Relaxed structures from a DFT study of these cases:
- an O vacancy near the interface of amorphous HfO2 on amorphous InGaZn4O7
- an O vacancy with added H near the interface of amorphous HfO2 on amorphous InGaZn4O7

They can include metastable forms and reference structures, such as a clean host or a free molecule. Learned potentials proposed many of the starting structures, and made any amorphous part.

A periodic cell (Ga11HHf40In11O156Zn44, charge +3), relaxed in r2SCAN:
263
Lattice="11 0 0 0 11 0 0 0 26.5684" pbc="T T T"
O 4.358 8.548 0.227
O 10.943 7.106 0.615
In 1.444 2.48 0.831
O 2.825 6.44 0.861
O 6.789 8.883 0.932
O 9.696 9.493 0.865
Zn 0.182 10.729 1.009
Zn 7.386 7.033 1.089
Zn 5.896 1.743 1.41
O 6.244 5.49 1.352
O 1.091 4.416 1.452
Zn 2.825 8.369 1.495
In 7.955 10.476 1.573
O 5.155 10.916 1.58
O 1.816 9.939 1.723
O 10.854 1.488 1.998
Zn 4.522 5.984 1.973
Zn 10.18 8.037 2.145
Zn 3.33 0.047 2.224
O 7.767 1.341 2.434
O 2.597 1.892 2.531
Zn 5.519 9.064 2.475
O 5.428 3.215 2.572
O 8.918 3.983 2.656
Zn 6.964 4.306 2.735
Zn 1.778 5.628 2.67
Ga 9.311 2.223 2.794
O 8.585 7.077 2.807
O 4.262 7.703 2.934
Zn 0.99 1.639 3.65
O 3.466 5.273 3.599
O 7.068 9.812 3.579
In 3.808 3.116 3.798
O 0.375 6.224 3.952
O 10.291 9.024 3.983
In 9.274 5.478 4.052
O 4.006 10.63 4.095
Zn 8.17 8.419 4.229
Zn 5.873 0.168 4.362
O 10.068 1.79 4.514
Ga 3.709 6.949 4.643
O 2.249 8.292 4.614
O 7.284 4.954 4.67
Zn 10.249 10.819 4.828
Ga 0.474 7.879 4.852
O 5.23 2.057 5.01
O 1.912 3.046 5.052
O 1.265 0.17 5.162
Ga 2.767 9.977 5.202
Zn 6.513 3.405 5.47
Zn 1.17 4.88 5.458
O 5.169 7.378 5.697
O 10.226 4.679 5.907
O 8.456 7.36 5.863
O 2.607 6.018 6.096
Zn 9.675 2.784 6.216
Zn 6.617 6.153 6.16
Ga 1.57 1.685 6.282
O 9.046 10.61 6.3
O 6.059 10.792 6.37
Zn 4.855 1.356 6.747
O 0.236 7.79 6.692
O 7.802 2.444 6.785
Zn 5.344 8.957 6.81
O 5.442 4.504 6.851
Ga 7.65 0.564 7.008
Zn 9.061 8.904 7.036
O 3.234 9.379 6.958
O 3.013 1.087 7.194
In 9.618 6.247 7.32
Zn 2.186 7.559 7.335
O 0.189 2.059 7.425
Zn 3.805 5.263 7.479
H 0.661 9.32 7.68
O 7.694 5.535 7.953
O 6.252 8.358 8.415
Ga 2.734 10.621 8.382
O 5.234 2.089 8.506
In 6.617 3.705 8.458
O 0.961 9.847 8.452
O 3.426 6.947 8.726
O 7.554 0.311 8.796
Zn 0.742 3.921 8.849
O 2.651 4.199 8.827
O 10.803 5.563 8.809
O 9.181 8.295 8.816
Ga 0.221 1.196 9.214
Zn 3.372 2.448 9.22
O 2.021 0.973 9.609
In 6.848 6.574 9.594
O 4.115 10.29 9.621
Zn 5.677 0.672 9.733
Zn 4.555 8.346 9.685
O 10.665 2.778 9.918
In 7.56 9.465 9.915
O 5.386 5.019 9.993
O 10.033 0.137 10.125
In 10.721 9.156 10.151
Zn 8.294 1.432 10.44
O 7.401 3.215 10.428
In 3.327 5.63 10.424
Ga 10.356 6.075 10.511
O 0.573 7.411 10.802
O 8.505 6.212 10.892
O 6.22 8.097 10.938
O 4.104 2.167 11.034
O 6.87 0.149 11.166
Zn 5.609 3.463 11.38
O 3.717 7.446 11.517
O 8.972 9.067 11.499
In 3.327 0.09 11.559
Zn 8.513 4.368 11.642
Zn 10.801 2.749 11.834
O 10.549 4.726 11.762
O 1.519 10.037 11.831
Zn 1.973 8.169 12.033
O 2.474 4.765 12.134
Zn 9.502 10.79 12.243
O 9.123 1.7 12.311
Zn 2.791 2.763 12.439
Zn 8.29 7.53 12.544
Ga 5.149 8.065 12.613
O 4.741 9.875 12.611
O 1.055 1.945 12.998
Zn 6.405 10.879 13.018
O 5.17 4.063 13.184
Zn 0.651 5.516 13.16
O 6.537 7.06 13.387
O 3.721 1.052 13.456
O 8.231 4.173 13.546
O 1.45 7.235 13.633
Zn 1.05 10.972 13.711
Zn 3.538 5.046 13.817
O 6.577 1.693 13.852
Ga 8.305 2.351 13.903
O 9.542 6.755 13.866
O 10.232 10.051 13.864
Zn 6.53 5.143 13.951
Zn 10.761 8.195 14.286
O 7.198 9.6 14.263
O 2.951 3.244 14.45
O 4.509 8.181 14.592
Zn 4.07 10.333 14.589
Hf 4.826 2.273 14.73
O 10.957 4.359 14.656
O 2.192 9.787 14.852
Hf 1.125 2.753 15.043
O 9.357 1.575 15.194
Hf 9.283 5.337 15.343
Hf 2.564 7.77 15.365
Hf 8.765 10.354 15.378
O 3.041 5.807 15.506
Hf 6.525 7.874 15.508
O 0.998 0.904 15.618
O 7.266 5.933 15.608
O 4.763 0.698 16.012
O 5.077 3.821 16.055
O 0.632 7.903 16.081
O 8.469 8.377 16.122
O 8.21 3.8 16.213
O 7.554 0.479 16.546
O 10.287 10.005 16.599
O 1.827 3.358 16.853
Hf 1.337 10.311 16.88
O 5.359 6.57 17.006
O 5.843 9.118 16.958
O 9.806 6.044 17.15
O 2.91 8.776 17.139
Hf 8.748 2.106 17.217
Hf 3.369 4.689 17.211
Hf 6.592 4.722 17.372
Hf 10.116 8.048 17.454
Hf 5.85 0.072 17.666
O 1.954 0.723 18.098
O 10.239 3.52 18.075
Hf 4.468 7.922 18.178
O 10.141 1.026 18.303
O 7.229 2.848 18.309
O 2.987 6.271 18.425
Hf 0.896 2.315 18.538
O 4.886 4.265 18.53
O 0.376 9.365 18.612
O 7.66 5.811 18.752
O 8.77 8.637 18.933
O 7.464 0.243 19.018
O 4.735 9.867 18.958
O 5.088 1.478 19.222
Hf 9.541 5.111 19.2
O 2.306 3.813 19.253
O 0.282 6.83 19.363
Hf 9.334 10.595 19.56
O 5.589 7.402 19.855
Hf 4.173 3.211 20.11
Hf 1.811 5.653 20.169
Hf 7.174 1.954 20.302
Hf 7.633 7.665 20.298
O 8.621 3.603 20.38
Hf 1.032 8.738 20.381
O 0.601 1.979 20.53
O 2.371 10.282 20.543
Hf 4.334 10.936 20.558
O 10.911 4.658 20.766
O 2.667 7.536 20.794
O 8.943 1.081 20.86
O 8.942 6.373 20.954
O 10.841 10.298 21.046
O 5.885 3.381 21.126
O 3.309 1.639 21.177
O 3.569 4.981 21.25
O 8.308 9.48 21.301
O 6.134 0.483 21.447
Hf 9.969 2.702 21.573
Hf 4.663 7.319 21.702
Hf 1.565 0.683 21.821
O 4.671 9.395 21.901
O 10.917 7.935 22.091
O 6.68 7.935 22.186
O 1.369 5.866 22.397
Hf 10.182 5.851 22.482
O 7.846 2.482 22.705
O 5.724 5.839 22.723
Hf 6.543 9.994 22.723
Hf 9.836 9.823 22.833
O 10.822 1.09 22.952
O 1.722 3.211 22.974
Hf 6.523 4.011 22.985
O 1.643 9.677 22.977
O 10.273 3.881 23.212
Hf 2.948 4.629 23.193
O 3.56 7.202 23.434
Hf 1.541 7.688 23.433
O 8.255 5.433 23.46
O 8.239 10.812 23.598
O 4.609 3.418 23.653
O 2.372 0.945 23.766
O 8.817 8.2 23.8
Hf 7.074 7.02 24.113
O 5.685 0.527 24.264
Hf 0.503 2.414 24.47
O 10.98 6.672 24.541
O 6.007 8.828 24.545
Hf 7.735 1.457 24.656
O 10.773 9.624 24.718
Hf 4.039 1.825 24.861
Zn 9.084 4.079 24.891
O 7.142 3.519 24.995
O 2.504 5.573 24.989
Hf 1.824 10.387 24.953
O 9.518 2.018 25.128
O 5.566 6.088 25.343
O 2.134 8.37 25.291
Hf 3.863 7.103 25.529
O 2.354 2.85 25.583
Hf 9.841 8.06 25.626
O 10.918 4.053 25.716
O 3.627 10.957 25.8
O 8.206 6.926 25.915
O 0.819 0.812 26.05
Hf 5.518 10.125 26.071
Zn 5.877 4.342 26.28
Hf 0.976 5.597 26.331
O 7.202 0.385 26.37
O 5.046 2.565 26.412

A periodic cell (Ga11HHf40In11O156Zn44, charge +3), relaxed in r2SCAN:
263
Lattice="11 0 0 0 11 0 0 0 26.5684" pbc="T T T"
O 4.34 8.559 0.211
O 10.944 7.101 0.595
In 1.462 2.441 0.845
O 2.859 6.412 0.781
O 6.764 8.879 0.923
O 9.684 9.482 0.857
Zn 0.177 10.709 1.015
Zn 7.372 7.016 1.097
O 6.219 5.462 1.337
Zn 5.857 1.733 1.416
O 1.134 4.393 1.429
Zn 2.821 8.321 1.5
In 7.941 10.461 1.575
O 5.147 10.902 1.591
O 1.815 9.904 1.703
O 10.838 1.476 1.986
Zn 4.477 5.915 1.963
Zn 10.145 7.998 2.136
Zn 3.323 10.995 2.254
O 7.738 1.333 2.426
Zn 5.52 9.018 2.492
O 2.579 1.838 2.555
O 5.353 3.195 2.563
O 8.916 3.97 2.665
Zn 6.938 4.237 2.696
Ga 9.292 2.206 2.801
Zn 1.683 5.484 2.797
O 8.546 7.067 2.754
O 4.25 7.651 2.92
O 3.429 5.239 3.614
O 7.09 9.78 3.584
Zn 0.954 1.575 3.652
In 3.774 3.076 3.835
O 0.322 6.165 3.986
O 10.297 8.979 3.973
In 9.156 5.481 4.108
O 4.032 10.494 4.092
Zn 5.878 0.136 4.334
Zn 8.2 8.406 4.284
O 10.027 1.701 4.509
O 7.172 4.754 4.623
Ga 3.684 6.904 4.64
O 2.242 8.232 4.623
Ga 0.463 7.823 4.833
Zn 10.243 10.752 4.877
O 5.167 1.94 5.011
O 1.287 0.128 5.134
O 1.883 3.031 5.066
Ga 2.765 9.919 5.219
Zn 6.497 3.227 5.487
Zn 1.09 4.85 5.599
O 8.426 7.013 5.587
O 5.158 7.299 5.688
O 10.17 4.639 5.945
Zn 6.575 5.999 6.071
Zn 9.655 2.761 6.201
O 2.587 5.979 6.161
Ga 1.559 1.647 6.27
O 9.214 10.354 6.446
O 6.142 10.721 6.351
O 0.27 7.696 6.681
Zn 5.484 8.897 6.676
Zn 4.867 1.223 6.772
O 7.814 2.275 6.776
O 5.412 4.397 6.86
Ga 7.788 0.364 7.005
O 3.218 9.361 6.982
O 2.995 1.083 7.218
In 9.518 6.37 7.245
O 0.097 1.891 7.328
Zn 2.232 7.578 7.381
Zn 3.718 5.058 7.452
Zn 10.33 9.252 7.58
O 7.688 5.447 7.924
O 6.39 8.319 8.327
In 6.676 3.606 8.435
Ga 2.628 10.626 8.389
O 5.278 2.014 8.497
O 0.856 10.024 8.545
O 7.651 0.172 8.803
O 10.658 5.46 8.81
O 3.485 7.051 8.837
H 10.339 4.546 8.949
O 9.376 7.978 8.857
O 2.713 4.255 8.981
Ga 0.313 1.405 9.107
Zn 3.447 2.488 9.263
Zn 4.672 8.47 9.415
In 6.83 6.508 9.528
O 4.088 10.312 9.574
Zn 5.72 0.593 9.703
O 2.072 1.076 9.695
In 7.665 9.32 9.833
O 10.816 2.935 10.031
O 5.532 4.907 9.992
O 10.152 0.441 10.236
Ga 10.168 6.639 10.277
O 7.545 3.161 10.414
Zn 1.096 4.303 10.373
In 3.615 5.654 10.417
Zn 8.278 1.328 10.456
In 0.072 9.593 10.532
O 0.682 7.624 10.647
O 6.044 8.042 10.84
O 8.398 6.276 10.91
O 6.873 0.014 11.143
O 4.276 2.087 11.05
Zn 5.772 3.392 11.434
O 9.073 9.002 11.397
In 3.378 0.101 11.525
Zn 8.788 4.375 11.52
O 10.641 5.159 11.491
Zn 10.698 1.971 11.731
O 2.453 4.555 11.815
O 1.668 9.953 11.913
Zn 2.061 7.998 12.039
O 3.753 6.953 12.129
O 8.961 1.516 12.423
Zn 2.854 2.694 12.401
Zn 8.339 7.503 12.564
Ga 5.198 8.059 12.607
O 4.697 9.827 12.595
Zn 8.846 10.539 12.554
Zn 6.192 0.078 12.981
O 1.091 1.853 12.975
O 5.154 4.165 13.131
Zn 0.277 5.696 13.201
O 8.29 4.202 13.438
O 3.762 1.031 13.471
O 6.613 7.196 13.462
Zn 3.46 5.226 13.557
O 1.393 7.245 13.67
O 6.516 1.847 13.833
Zn 6.582 5.19 13.834
O 10.27 10.037 13.846
Zn 1.026 10.954 13.774
Ga 8.288 2.401 13.949
O 9.57 6.753 13.908
O 7.478 9.934 13.923
O 2.932 3.334 14.333
Zn 10.766 8.247 14.394
O 10.89 4.351 14.636
Zn 4.05 10.34 14.645
Hf 4.781 2.361 14.736
O 4.556 8.295 14.719
O 2.16 9.79 14.906
Hf 1.125 2.79 14.974
O 9.36 1.593 15.229
Hf 9.24 5.316 15.394
O 3.106 5.836 15.413
Hf 2.547 7.774 15.398
Hf 8.794 10.379 15.413
O 7.221 5.88 15.596
Hf 6.44 7.795 15.627
O 1.028 0.968 15.654
O 4.756 0.762 16.023
O 5.04 3.852 16.073
O 0.647 7.747 16.138
O 8.399 8.423 16.066
O 8.167 3.754 16.164
O 7.535 0.48 16.539
O 10.38 9.928 16.538
O 1.808 3.416 16.79
Hf 1.375 10.38 16.932
O 5.364 6.627 17.024
O 5.855 9.158 17.013
Hf 3.346 4.736 17.138
Hf 8.732 2.097 17.239
O 9.729 6.052 17.177
O 2.888 8.836 17.169
Hf 6.565 4.701 17.392
Hf 10.161 8.044 17.5
Hf 5.833 0.12 17.677
O 1.998 0.801 18.131
O 10.191 3.529 18.071
Hf 4.435 7.981 18.216
O 10.161 1.003 18.254
O 7.213 2.894 18.315
O 2.964 6.315 18.354
Hf 0.886 2.37 18.512
O 4.845 4.317 18.51
O 0.375 9.418 18.637
O 7.61 5.819 18.752
O 8.752 8.68 18.904
O 7.475 0.318 19.001
O 4.697 9.925 18.967
O 5.086 1.521 19.226
O 2.27 3.861 19.216
Hf 9.489 5.13 19.212
O 0.252 6.885 19.303
Hf 9.33 10.624 19.573
O 5.583 7.457 19.853
Hf 4.149 3.258 20.087
Hf 1.788 5.699 20.124
Hf 7.158 1.993 20.331
Hf 7.62 7.723 20.297
O 8.598 3.643 20.393
Hf 1.04 8.795 20.408
O 0.584 2.022 20.504
O 2.36 10.337 20.559
Hf 4.32 10.993 20.571
O 10.894 4.705 20.743
O 2.687 7.576 20.711
O 8.945 1.129 20.845
O 8.926 6.418 20.936
O 5.855 3.43 21.112
O 10.832 10.345 21.059
O 3.293 1.696 21.171
O 3.531 5.005 21.214
O 8.306 9.516 21.282
O 6.129 0.516 21.445
Hf 9.968 2.742 21.572
Hf 4.651 7.368 21.703
Hf 1.546 0.744 21.825
O 4.656 9.443 21.903
O 10.908 7.962 22.076
O 6.668 7.979 22.182
O 1.359 5.906 22.353
Hf 10.158 5.892 22.478
O 7.804 2.506 22.679
O 5.701 5.875 22.692
Hf 6.522 10.031 22.74
Hf 9.831 9.846 22.846
O 10.804 1.136 22.946
O 1.686 3.216 22.959
Hf 6.498 4.048 22.978
O 1.619 9.686 22.971
O 10.251 3.926 23.204
Hf 2.912 4.641 23.155
O 8.229 5.463 23.436
O 3.54 7.252 23.411
Hf 1.516 7.696 23.451
O 4.582 3.448 23.641
O 8.232 10.847 23.585
O 2.368 0.956 23.757
O 8.807 8.224 23.79
Hf 7.059 7.048 24.109
O 5.675 0.546 24.244
Hf 0.481 2.438 24.488
O 10.95 6.684 24.517
O 5.996 8.853 24.54
Hf 7.71 1.479 24.663
O 10.761 9.637 24.719
Hf 4.029 1.843 24.851
Zn 9.071 4.115 24.887
O 2.458 5.611 24.917
O 7.135 3.545 24.978
Hf 1.82 10.398 24.95
O 9.499 2.044 25.117
O 5.556 6.096 25.313
O 2.116 8.385 25.295
Hf 3.854 7.113 25.519
O 2.341 2.865 25.586
Hf 9.826 8.066 25.63
O 10.903 4.077 25.708
O 3.619 10.978 25.795
O 8.185 6.941 25.903
O 0.805 0.816 26.045
Hf 5.503 10.13 26.086
Zn 5.871 4.352 26.27
Hf 0.996 5.598 26.339
O 7.199 0.38 26.358
O 5.058 2.561 26.39

A periodic cell (Ga11HHf40In11O156Zn44, charge +3), relaxed in HSE06:
263
Lattice="11 0 0 0 11 0 0 0 26.5684" pbc="T T T"
O 4.341 8.558 0.194
O 10.943 7.1 0.583
In 1.464 2.444 0.84
O 2.859 6.417 0.76
O 6.761 8.872 0.921
O 9.682 9.482 0.859
Zn 0.177 10.716 1.011
Zn 7.369 7.003 1.085
O 6.203 5.457 1.335
Zn 5.864 1.724 1.399
O 1.145 4.393 1.41
Zn 2.821 8.328 1.475
In 7.933 10.449 1.559
O 5.139 10.897 1.572
O 1.819 9.912 1.689
O 10.854 1.49 1.98
Zn 4.466 5.933 1.962
Zn 10.135 7.991 2.128
Zn 3.319 0.007 2.253
O 7.767 1.314 2.396
O 2.581 1.856 2.547
Zn 5.513 9.023 2.486
O 5.366 3.168 2.568
O 8.915 3.961 2.684
Zn 6.932 4.24 2.698
Ga 9.3 2.2 2.789
Zn 1.674 5.467 2.797
O 8.55 7.047 2.752
O 4.233 7.658 2.92
Zn 0.958 1.592 3.649
O 3.423 5.234 3.614
O 7.085 9.774 3.577
In 3.784 3.075 3.821
O 0.319 6.154 3.986
O 10.295 8.969 3.976
In 9.148 5.472 4.113
O 4.024 10.498 4.089
Zn 5.867 0.122 4.35
Zn 8.202 8.39 4.265
O 10.03 1.694 4.495
O 7.169 4.746 4.624
Ga 3.674 6.906 4.641
O 2.231 8.231 4.636
Ga 0.455 7.809 4.832
Zn 10.249 10.747 4.885
O 5.156 1.956 5.017
O 1.291 0.13 5.129
O 1.888 3.028 5.061
Ga 2.764 9.917 5.216
Zn 6.494 3.23 5.514
Zn 1.091 4.851 5.606
O 8.418 6.998 5.586
O 5.153 7.302 5.675
O 10.164 4.64 5.944
Zn 6.566 5.999 6.055
Zn 9.654 2.755 6.185
O 2.583 5.989 6.17
Ga 1.569 1.644 6.261
O 6.147 10.724 6.355
O 9.234 10.372 6.467
O 0.245 7.672 6.67
Zn 5.459 8.894 6.694
Zn 4.866 1.229 6.773
O 7.817 2.269 6.781
O 5.417 4.414 6.885
Ga 7.792 0.362 7.009
O 3.244 9.363 6.971
O 2.995 1.061 7.202
In 9.503 6.357 7.243
O 0.111 1.902 7.317
Zn 2.214 7.6 7.394
Zn 3.724 5.105 7.48
Zn 10.329 9.232 7.587
O 7.69 5.443 7.953
O 6.376 8.319 8.347
Ga 2.623 10.621 8.389
O 5.276 2.025 8.502
In 6.662 3.622 8.451
O 0.92 9.877 8.547
O 7.644 0.155 8.802
O 10.642 5.478 8.819
O 3.486 7.039 8.847
O 9.352 7.966 8.849
O 2.723 4.265 9.006
H 10.333 4.569 8.975
Ga 0.31 1.481 9.102
Zn 3.439 2.485 9.268
Zn 4.665 8.466 9.437
In 6.833 6.516 9.534
O 2.046 1.075 9.649
O 4.076 10.313 9.587
Zn 5.719 0.575 9.672
In 7.664 9.319 9.839
O 5.537 4.922 10.007
O 10.816 2.97 10.054
O 10.179 0.452 10.191
Ga 10.151 6.671 10.273
O 7.534 3.159 10.41
Zn 1.094 4.35 10.385
In 3.628 5.655 10.434
Zn 8.274 1.323 10.451
In 0.106 9.619 10.519
O 0.655 7.647 10.676
O 6.054 8.045 10.848
O 8.389 6.294 10.917
O 6.866 0.019 11.128
O 4.245 2.076 11.059
Zn 5.757 3.38 11.437
O 9.086 9.016 11.376
In 3.408 0.09 11.547
Zn 8.783 4.394 11.515
O 10.632 5.191 11.491
Zn 10.707 1.964 11.729
O 2.462 4.569 11.826
O 1.685 9.974 11.908
O 3.752 6.979 12.111
Zn 2.045 8.003 12.051
O 8.97 1.508 12.408
Zn 2.845 2.7 12.413
Zn 8.338 7.514 12.573
Ga 5.2 8.058 12.61
O 4.715 9.827 12.618
Zn 8.875 10.53 12.558
Zn 6.216 0.078 12.971
O 1.087 1.861 12.986
O 5.155 4.166 13.137
Zn 0.252 5.709 13.212
O 8.292 4.194 13.434
O 3.766 1.028 13.479
O 6.608 7.201 13.473
Zn 3.46 5.213 13.574
O 1.394 7.249 13.686
O 6.515 1.85 13.824
Zn 6.593 5.186 13.837
Zn 1.031 10.957 13.79
Ga 8.287 2.394 13.928
O 9.564 6.756 13.925
O 7.503 9.949 13.916
O 10.279 10.033 13.86
O 2.933 3.323 14.348
Zn 10.767 8.244 14.418
O 10.884 4.353 14.648
Hf 4.783 2.355 14.737
O 4.552 8.287 14.733
Zn 4.052 10.336 14.666
O 2.162 9.791 14.929
Hf 1.12 2.792 14.981
O 9.336 1.595 15.223
Hf 9.24 5.32 15.418
O 3.099 5.834 15.423
Hf 2.547 7.772 15.41
Hf 8.797 10.377 15.422
O 7.222 5.877 15.603
Hf 6.437 7.788 15.637
O 1.015 0.973 15.658
O 4.771 0.761 16.024
O 5.033 3.848 16.076
O 8.395 8.426 16.066
O 8.166 3.765 16.179
O 0.65 7.745 16.154
O 10.383 9.919 16.541
O 7.542 0.472 16.553
O 1.795 3.417 16.793
Hf 1.371 10.384 16.94
O 5.368 6.624 17.03
O 5.851 9.153 17.017
Hf 3.34 4.726 17.143
Hf 8.728 2.099 17.234
O 9.733 6.058 17.202
O 2.884 8.833 17.182
Hf 6.554 4.692 17.393
Hf 10.171 8.049 17.518
Hf 5.839 0.115 17.685
O 1.989 0.812 18.126
O 10.186 3.524 18.063
Hf 4.439 7.982 18.217
O 10.149 1.008 18.255
O 7.208 2.881 18.311
O 2.971 6.31 18.355
Hf 0.878 2.375 18.515
O 4.837 4.301 18.507
O 0.361 9.445 18.645
O 7.596 5.803 18.753
O 8.753 8.679 18.907
O 7.47 0.304 19.012
O 4.699 9.924 18.966
O 5.087 1.512 19.232
O 2.272 3.862 19.205
Hf 9.456 5.101 19.218
O 0.298 6.94 19.325
Hf 9.334 10.623 19.575
O 5.591 7.469 19.856
Hf 4.144 3.252 20.088
Hf 1.799 5.708 20.116
Hf 7.15 1.978 20.332
Hf 7.625 7.728 20.301
O 8.594 3.626 20.388
Hf 1.04 8.787 20.405
O 0.579 2.024 20.506
O 2.363 10.333 20.558
Hf 4.319 10.989 20.57
O 10.89 4.715 20.721
O 2.698 7.577 20.712
O 8.94 1.122 20.845
O 8.932 6.415 20.918
O 5.853 3.421 21.107
O 10.832 10.339 21.062
O 3.288 1.688 21.163
O 3.525 4.994 21.205
O 8.313 9.51 21.282
O 6.122 0.511 21.447
Hf 9.961 2.725 21.575
Hf 4.657 7.38 21.703
Hf 1.543 0.735 21.817
O 4.661 9.444 21.907
O 10.908 7.962 22.078
O 6.672 7.982 22.181
O 1.358 5.909 22.341
Hf 10.168 5.886 22.458
O 7.801 2.504 22.672
O 5.703 5.878 22.686
Hf 6.521 10.033 22.746
Hf 9.829 9.837 22.844
O 10.809 1.145 22.938
O 1.695 3.23 22.977
Hf 6.499 4.05 22.967
O 1.617 9.685 22.967
Hf 2.92 4.654 23.149
O 10.254 3.929 23.184
O 8.231 5.468 23.419
O 3.535 7.235 23.401
Hf 1.513 7.695 23.446
O 4.583 3.455 23.636
O 8.234 10.846 23.581
O 2.362 0.958 23.748
O 8.805 8.231 23.793
Hf 7.064 7.048 24.104
O 5.683 0.544 24.238
Hf 0.489 2.438 24.484
O 10.953 6.686 24.509
O 5.999 8.853 24.531
Hf 7.711 1.479 24.655
O 10.768 9.627 24.712
Hf 4.027 1.845 24.842
Zn 9.077 4.109 24.866
O 2.458 5.613 24.911
Hf 1.822 10.401 24.938
O 7.137 3.546 24.959
O 9.498 2.052 25.101
O 5.557 6.103 25.305
O 2.125 8.387 25.279
Hf 3.853 7.113 25.507
O 2.349 2.852 25.594
Hf 9.829 8.063 25.623
O 10.914 4.076 25.693
O 3.625 10.977 25.767
O 8.192 6.937 25.895
O 0.809 0.816 26.034
Hf 5.503 10.128 26.08
O 7.201 0.371 26.346
Zn 5.872 4.352 26.255
Hf 0.998 5.599 26.328
O 5.067 2.556 26.371
